Relaxed crystal structures

SrCoH3 (Pm-3m), relaxed in r2SCAN:
{"group": "Pm-3m", "cell": {"a": 3.69}, "sites": [["Sr", "1a", 0, 0, 0], ["Co", "1b", 0.5, 0.5, 0.5], ["H", "3c", 0, 0.5, 0.5]]}

ScFeH3 (Pm-3m), relaxed in r2SCAN:
{"group": "Pm-3m", "cell": {"a": 3.367}, "sites": [["Sc", "1a", 0, 0, 0], ["Fe", "1b", 0.5, 0.5, 0.5], ["H", "3c", 0, 0.5, 0.5]]}

CoZnH3 (Pm-3m), relaxed in r2SCAN:
{"group": "Pm-3m", "cell": {"a": 3.237}, "sites": [["Zn", "1a", 0, 0, 0], ["Co", "1b", 0.5, 0.5, 0.5], ["H", "3c", 0, 0.5, 0.5]]}

MnCoH3 (Pm-3m), relaxed in r2SCAN:
{"group": "Pm-3m", "cell": {"a": 3.225}, "sites": [["Mn", "1a", 0, 0, 0], ["Co", "1b", 0.5, 0.5, 0.5], ["H", "3c", 0, 0.5, 0.5]]}

CoCdH3 (Pm-3m), relaxed in r2SCAN:
{"group": "Pm-3m", "cell": {"a": 3.407}, "sites": [["Cd", "1a", 0, 0, 0], ["Co", "1b", 0.5, 0.5, 0.5], ["H", "3c", 0, 0.5, 0.5]]}
